Relaxed structures: Au(111) on TiN(001) (rock salt structure)

The metal film is strained to fit the substrate, and the learned potential PET-MAD placed it. DFT then relaxed the substrate's upper half and the film's two nearest planes, with the rest of the film rigid.

The strained film alone (48 Au atoms), relaxed in r2SCAN+rVV10:
48
Lattice="-5.9753 5.9753 0 -8.9629 -5.9753 0 0 0 27.353" pbc="T T F"
Au -10.014 -4.451 14.579
Au -7.291 -3.478 14.579
Au -12.035 -2.488 14.6
Au -4.584 -2.512 14.578
Au -9.26 -1.467 14.579
Au -14.071 -0.525 14.585
Au -6.513 -0.459 14.592
Au -11.335 0.447 14.587
Au -3.779 0.509 14.59
Au -8.585 1.452 14.574
Au -5.806 2.475 14.597
Au -7.835 4.432 14.573
Au -8.982 -3.162 16.928
Au -6.248 -2.177 16.93
Au -10.975 -1.178 16.938
Au -3.516 -1.195 16.926
Au -8.23 -0.181 16.936
Au -0.796 -0.197 16.914
Au -12.993 0.801 16.928
Au -5.484 0.814 16.942
Au -10.249 1.791 16.927
Au -2.752 1.816 16.933
Au -7.505 2.781 16.925
Au -4.762 3.799 16.941
Au -8.684 -4.841 19.237
Au -5.945 -3.845 19.237
Au -10.676 -2.849 19.237
Au -7.937 -1.853 19.237
Au -12.668 -0.857 19.237
Au -5.198 -0.857 19.237
Au -9.929 0.138 19.237
Au -2.46 0.138 19.237
Au -7.19 1.134 19.237
Au -4.451 2.13 19.237
Au -9.182 3.126 19.237
Au -6.443 4.122 19.237
Au -10.261 -4.509 21.604
Au -7.522 -3.513 21.604
Au -12.253 -2.517 21.604
Au -4.783 -2.517 21.604
Au -9.514 -1.521 21.604
Au -14.244 -0.526 21.604
Au -6.775 -0.525 21.604
Au -11.506 0.47 21.604
Au -4.037 0.47 21.604
Au -8.767 1.466 21.604
Au -6.028 2.462 21.604
Au -8.02 4.454 21.604

The substrate's slab alone (40 N and 40 Ti atoms), relaxed in r2SCAN+rVV10:
80
Lattice="-5.9753 5.9753 0 -8.9629 -5.9753 0 0 0 27.353" pbc="T T F"
N -8.963 -2.988 5.5
N -5.976 -2.988 5.5
N -11.951 0 5.5
N -8.963 0 5.5
N -5.976 0 5.5
N -2.988 0 5.5
N 0 0 5.5
N -8.963 2.987 5.5
N -5.976 2.987 5.5
N -2.988 2.987 5.5
Ti -7.469 -4.482 5.66
Ti -10.457 -1.494 5.66
Ti -7.469 -1.494 5.66
Ti -4.482 -1.494 5.66
Ti -10.457 1.493 5.66
Ti -7.469 1.493 5.66
Ti -4.482 1.493 5.66
Ti -1.494 1.493 5.66
Ti -7.469 4.481 5.66
Ti -4.482 4.481 5.66
N -7.469 -4.481 7.657
Ti -8.963 -2.988 7.657
Ti -5.975 -2.988 7.657
N -10.457 -1.494 7.657
N -7.469 -1.494 7.657
N -4.481 -1.494 7.657
Ti -11.95 0 7.657
Ti -8.963 0 7.657
Ti -5.975 0 7.657
Ti -2.988 0 7.657
Ti 0 0 7.657
N -10.457 1.494 7.657
N -7.469 1.494 7.657
N -4.481 1.494 7.657
N -1.494 1.494 7.657
Ti -8.963 2.988 7.657
Ti -5.975 2.988 7.657
Ti -2.988 2.988 7.657
N -7.469 4.481 7.657
N -4.481 4.481 7.657
Ti -7.469 -4.481 9.741
Ti -10.456 -1.494 9.741
Ti -7.469 -1.494 9.741
Ti -4.481 -1.494 9.741
Ti -10.456 1.494 9.741
Ti -7.469 1.494 9.741
Ti -4.481 1.494 9.741
Ti -1.493 1.494 9.741
Ti -7.469 4.481 9.741
Ti -4.481 4.481 9.741
N -8.962 -2.988 9.787
N -5.975 -2.988 9.787
N -11.95 0 9.787
N -8.962 0 9.787
N -5.975 0 9.787
N -2.987 0 9.787
N 0.001 0 9.787
N -8.962 2.988 9.787
N -5.975 2.988 9.787
N -2.987 2.988 9.787
Ti -8.962 -2.987 11.768
Ti -5.975 -2.987 11.768
Ti -11.95 0 11.768
Ti -8.962 0 11.768
Ti -5.975 0 11.768
Ti -2.987 0 11.768
Ti 0.001 0 11.768
Ti -8.962 2.988 11.768
Ti -5.975 2.988 11.768
Ti -2.987 2.988 11.768
N -7.468 -4.481 11.924
N -10.456 -1.494 11.924
N -7.468 -1.494 11.924
N -4.481 -1.494 11.924
N -10.456 1.494 11.924
N -7.468 1.494 11.924
N -4.481 1.494 11.924
N -1.493 1.494 11.924
N -7.468 4.482 11.924
N -4.481 4.482 11.924

The strained film alone (48 Au atoms), relaxed in r2SCAN+rVV10:
48
Lattice="-5.9753 5.9753 0 -8.9629 -5.9753 0 0 0 27.353" pbc="T T F"
Au -9.948 -4.489 14.286
Au -7.209 -3.493 14.286
Au -11.94 -2.497 14.286
Au -4.471 -2.497 14.286
Au -9.201 -1.501 14.286
Au -13.931 -0.505 14.286
Au -6.462 -0.505 14.286
Au -11.193 0.491 14.286
Au -3.724 0.491 14.286
Au -8.454 1.487 14.286
Au -5.715 2.483 14.286
Au -7.707 4.474 14.286
Au -8.886 -3.181 16.635
Au -6.148 -2.185 16.635
Au -10.878 -1.189 16.635
Au -3.409 -1.189 16.635
Au -8.139 -0.193 16.635
Au -0.67 -0.193 16.635
Au -12.87 0.802 16.635
Au -5.401 0.802 16.635
Au -10.131 1.798 16.635
Au -2.662 1.798 16.635
Au -7.393 2.794 16.635
Au -4.654 3.79 16.635
Au -8.563 -4.839 18.94
Au -5.824 -3.843 18.94
Au -10.555 -2.848 18.94
Au -7.816 -1.852 18.94
Au -12.546 -0.856 18.94
Au -5.077 -0.856 18.94
Au -9.808 0.14 18.94
Au -2.339 0.14 18.94
Au -7.069 1.136 18.94
Au -4.331 2.132 18.94
Au -9.061 3.128 18.94
Au -6.322 4.124 18.94
Au -10.14 -4.507 21.307
Au -7.401 -3.512 21.307
Au -12.132 -2.516 21.307
Au -4.663 -2.516 21.307
Au -9.393 -1.52 21.307
Au -14.123 -0.524 21.307
Au -6.654 -0.524 21.307
Au -11.385 0.472 21.307
Au -3.916 0.472 21.307
Au -8.646 1.468 21.307
Au -5.907 2.464 21.307
Au -7.899 4.455 21.307
